Relaxed structures from a DFT study of a free-standing (110) film of 8 cation layers cut from polar orthorhombic (Pca21) HfO2; polar axis c, with 1 H2O taken up on each face per 36 Å² cell

They can include metastable forms, forms that only their symmetry keeps from distorting, and reference structures, such as a clean host or a free molecule. Many lattices were held, and may come from another functional. Learned potentials proposed many of the starting structures, and made any amorphous part.

A film (4 H, 16 Hf and 34 O atoms), relaxed in r2SCAN+rVV10:
54
Lattice="5.0381 0 0 0 7.2419 0 0 0 31.6" pbc="T T F"
H 2.174 3.366 6.999
O 1.766 2.908 7.735
H 2.867 1.462 8.545
O 2.945 0.757 9.212
O 0.005 5.296 9.29
Hf 1.244 3.628 9.53
O 2.436 5.33 9.535
Hf 1.202 6.934 9.799
O 0.421 1.669 9.928
O 2.992 3.169 10.564
Hf 3.759 5.134 11.042
Hf 3.778 1.44 11.179
O 4.99 6.82 11.445
O 0.429 3.978 11.468
O 2.472 7.021 11.458
O 5.005 1.733 12.872
O 3.008 4.628 12.899
O 2.491 1.882 13.009
Hf 1.232 0.049 13.183
Hf 1.225 3.541 13.275
O 0.526 5.483 13.781
O 3.056 6.986 14.213
Hf 3.741 1.692 14.706
Hf 3.737 5.176 14.829
O 5 3.356 14.983
O 0.537 0.641 15.071
O 2.482 3.478 15.109
O 3.055 1.123 16.533
O 5 5.528 16.496
O 2.48 5.65 16.62
Hf 1.217 3.829 16.775
Hf 1.222 0.072 16.898
O 0.535 2.02 17.39
O 3.045 3.522 17.823
Hf 3.743 5.465 18.329
Hf 3.75 1.714 18.422
O 5.009 7.123 18.595
O 2.485 0.031 18.733
O 0.488 4.378 18.705
O 4.987 1.985 20.147
O 2.947 5.026 20.136
O 2.468 2.186 20.16
Hf 1.257 0.324 20.425
Hf 1.239 3.872 20.562
O 0.469 5.837 21.037
O 2.939 0.094 21.675
Hf 3.718 2.073 21.806
O 4.952 3.675 22.068
Hf 3.761 5.378 22.074
O 2.522 3.711 22.317
O 0.424 1.008 22.392
H 0.345 0.302 23.058
O 4.291 6.099 23.867
H 4.701 5.641 24.601

A film (4 H, 16 Hf and 34 O atoms), relaxed in r2SCAN+rVV10:
54
Lattice="5.0381 0 0 0 7.2419 0 0 0 31.8" pbc="T T F"
H 1.713 3.611 7.008
H 1.873 1.287 7.823
O 1.491 3.117 7.796
O 1.967 0.405 8.223
O 4.915 5.254 9.472
Hf 1.133 3.58 9.672
O 2.304 5.294 9.818
Hf 1.092 6.917 9.787
O 0.238 1.654 10.025
O 2.832 3.074 10.719
Hf 3.72 5.169 11.197
O 2.444 0.048 11.415
Hf 3.872 1.56 11.491
O 4.945 6.824 11.643
O 0.234 3.833 11.662
O 2.906 4.737 13.042
O 0.043 1.711 13.119
Hf 1.286 0.03 13.293
O 2.546 1.931 13.262
Hf 1.228 3.561 13.441
O 0.502 5.492 13.925
O 3.074 6.999 14.369
Hf 3.778 1.687 14.929
Hf 3.748 5.199 15.004
O 5.013 3.374 15.147
O 0.558 0.6 15.239
O 2.5 3.519 15.29
O 3.049 1.127 16.724
O 5.003 5.525 16.676
O 2.488 5.666 16.804
Hf 1.229 3.838 16.949
Hf 1.221 0.075 17.073
O 0.52 2.029 17.545
O 3.042 3.527 18.009
Hf 3.746 5.47 18.513
Hf 3.753 1.72 18.612
O 5.01 7.131 18.773
O 2.488 0.039 18.921
O 0.491 4.381 18.886
O 4.994 1.989 20.329
O 2.474 2.192 20.345
O 2.95 5.033 20.32
Hf 1.263 0.328 20.608
Hf 1.243 3.879 20.742
O 0.472 5.843 21.22
O 2.944 0.1 21.859
Hf 3.723 2.078 21.99
O 4.957 3.681 22.248
Hf 3.765 5.382 22.258
O 2.526 3.716 22.5
O 0.429 1.014 22.576
H 0.352 0.308 23.244
O 4.286 6.1 24.054
H 4.689 5.643 24.792

A film (4 H, 16 Hf and 34 O atoms), relaxed in r2SCAN+rVV10:
54
Lattice="5.0381 0 0 0 7.2419 0 0 0 31.9" pbc="T T F"
H 1.746 3.615 6.975
H 1.889 1.292 7.788
O 1.515 3.119 7.761
O 1.981 0.409 8.187
O 4.93 5.255 9.435
Hf 1.148 3.584 9.636
Hf 1.106 6.92 9.749
O 2.319 5.299 9.782
O 0.252 1.658 9.986
O 2.846 3.08 10.686
Hf 3.734 5.17 11.163
O 2.457 0.053 11.38
Hf 3.887 1.565 11.454
O 0.248 3.837 11.626
O 4.958 6.827 11.603
O 2.92 4.746 13.008
O 0.06 1.713 13.077
O 2.561 1.933 13.23
Hf 1.303 0.033 13.25
Hf 1.244 3.565 13.405
O 0.511 5.497 13.886
O 3.073 7 14.361
Hf 3.789 1.695 14.9
Hf 3.773 5.201 14.979
O 5.034 3.367 15.111
O 0.565 0.606 15.196
O 2.514 3.533 15.257
O 5.033 5.498 16.644
O 3.083 1.181 16.705
O 2.515 5.663 16.789
Hf 1.253 3.828 16.922
Hf 1.27 0.093 17
O 0.552 2.03 17.538
O 3.032 3.533 18.012
Hf 3.763 5.464 18.496
Hf 3.82 1.755 18.65
O 0.04 7.099 18.671
O 2.578 0.074 18.826
O 0.403 4.286 18.893
O 2.437 2.205 20.297
O 2.771 5.188 20.275
Hf 1.365 0.227 20.447
O 4.974 1.74 20.52
Hf 1.213 3.862 20.738
O 0.327 5.951 21.213
O 2.772 0.131 21.91
O 4.836 3.732 22.12
Hf 3.622 2.113 22.152
Hf 3.667 5.447 22.265
O 2.409 3.777 22.468
O 4.502 1.38 23.711
H 4.41 0.496 24.109
O 4.032 5.914 24.14
H 4.271 5.422 24.925
